Relaxed structures: P63mc BeO(10-10) on Pnma SrCaSn(001)

4 cells of BeO(10-10) on 1 of SrCaSn(001), with [1-210] along [010]; the film is strained by −3.6% and −4.4% in the plane and +1.8% along its normal. The learned potential PET-MAD placed the film on the substrate, for up to three pairs of terminations. DFT then relaxed up to 6 Å on each side of the interface, with the rest of the substrate held and the rest of the film rigid, and the same atoms of each slab alone.

The strained slab of P63mc BeO(10-10) alone (56 Be and 56 O atoms), relaxed in r2SCAN+rVV10:
112
Lattice="5.1412 0 0 0 8.4172 0 0 0 28.8" pbc="T T F"
O 2.562 0.145 6.86
O 5.132 0.145 6.86
O 2.562 4.353 6.86
O 5.132 4.354 6.86
Be 2.562 2.898 7.121
Be 5.132 2.898 7.121
Be 2.562 7.106 7.121
Be 5.132 7.106 7.121
Be 1.276 0.652 7.571
Be 3.847 0.652 7.571
Be 1.276 4.86 7.571
Be 3.847 4.86 7.571
O 1.276 2.256 7.685
O 3.847 2.256 7.685
O 1.276 6.465 7.684
O 3.847 6.465 7.685
O 1.277 0.151 9.232
O 3.847 0.151 9.232
O 1.277 4.36 9.232
O 3.848 4.36 9.232
Be 1.277 2.77 9.292
Be 3.847 2.77 9.292
Be 1.277 6.979 9.292
Be 3.847 6.979 9.292
Be 2.562 0.645 10.04
Be 5.133 0.645 10.04
Be 2.562 4.854 10.04
Be 5.133 4.854 10.04
O 2.562 2.254 10.076
O 5.133 2.254 10.076
O 2.562 6.463 10.076
O 5.133 6.463 10.076
O 2.562 0.15 11.609
O 5.133 0.15 11.609
Be 2.562 2.76 11.629
Be 5.133 2.76 11.629
O 2.562 4.359 11.609
O 5.133 4.359 11.609
Be 2.562 6.969 11.629
Be 5.133 6.969 11.629
Be 1.277 0.656 12.428
Be 3.848 0.656 12.428
O 1.277 2.255 12.449
O 3.848 2.255 12.449
Be 1.277 4.865 12.428
Be 3.848 4.865 12.428
O 1.277 6.463 12.449
O 3.848 6.463 12.449
O 1.277 0.15 13.98
O 3.848 0.15 13.98
Be 1.277 2.76 14.001
Be 3.848 2.76 14.001
O 1.277 4.359 13.98
O 3.848 4.359 13.98
Be 1.277 6.969 14.001
Be 3.848 6.969 14.001
Be 2.563 0.656 14.799
Be 5.133 0.656 14.799
O 2.563 2.255 14.82
O 5.133 2.255 14.82
Be 2.563 4.865 14.799
Be 5.133 4.865 14.799
O 2.563 6.463 14.82
O 5.133 6.463 14.82
O 2.562 0.15 16.352
O 5.133 0.15 16.352
Be 2.562 2.76 16.372
Be 5.133 2.76 16.372
O 2.562 4.359 16.352
O 5.133 4.359 16.352
Be 2.562 6.969 16.372
Be 5.133 6.969 16.372
Be 1.277 0.656 17.171
Be 3.848 0.656 17.171
O 1.277 2.255 17.192
O 3.848 2.255 17.192
Be 1.277 4.865 17.171
Be 3.848 4.865 17.171
O 1.277 6.463 17.192
O 3.848 6.463 17.192
O 1.277 0.148 18.719
O 3.848 0.148 18.719
O 1.277 4.356 18.719
O 3.848 4.356 18.719
Be 1.277 2.752 18.753
Be 3.848 2.752 18.753
Be 1.277 6.96 18.753
Be 3.848 6.96 18.753
Be 2.562 0.668 19.495
Be 5.133 0.668 19.495
Be 2.562 4.877 19.495
Be 5.133 4.877 19.495
O 2.562 2.254 19.559
O 5.133 2.254 19.559
O 2.562 6.463 19.559
O 5.133 6.463 19.559
O 2.562 0.146 21.097
O 5.132 0.146 21.097
O 2.562 4.355 21.097
O 5.132 4.355 21.097
Be 2.56 2.754 21.209
Be 5.131 2.754 21.209
Be 2.56 6.962 21.209
Be 5.131 6.962 21.209
Be 1.276 0.792 21.652
Be 3.847 0.792 21.652
Be 1.276 5 21.652
Be 3.847 5 21.652
O 1.274 2.248 21.926
O 3.845 2.248 21.926
O 1.274 6.457 21.926
O 3.845 6.457 21.926
